Relaxed point defects in VMo7 (P4/mmm)

Each is one defect in a periodic cell, named by the atoms that it adds and removes. Nearby atoms may have rearranged, and its site needn't be the most stable one. Unless it was free, the lattice is the bulk crystal's, which may come from another functional.

One interstitial H atom (HMo14V2), relaxed in r2SCAN with the lattice free:
17
Lattice="4.4423 -4.4423 -0.0014 -0.0008 -8.8853 -0.0014 0.0029 22.2123 -6.2771" pbc="T T T"
V 4.391 8.869 -6.246
Mo 4.414 6.628 -4.775
Mo 2.193 8.846 -4.763
Mo 4.414 11.067 -4.763
Mo 2.19 13.289 -4.774
Mo 4.399 4.419 -3.251
Mo 4.425 -0.051 -3.185
Mo 2.195 2.18 -3.189
Mo 2.201 6.617 -3.194
Mo 4.409 -6.758 -1.6
Mo 2.188 -4.488 -1.603
Mo 4.42 -2.257 -1.603
H 0.469 -0.537 -1.552
Mo 2.247 -0.035 -1.598
V 4.42 -8.932 -0.054
Mo 2.191 -6.702 -0.044
Mo 2.202 -2.27 -0.037
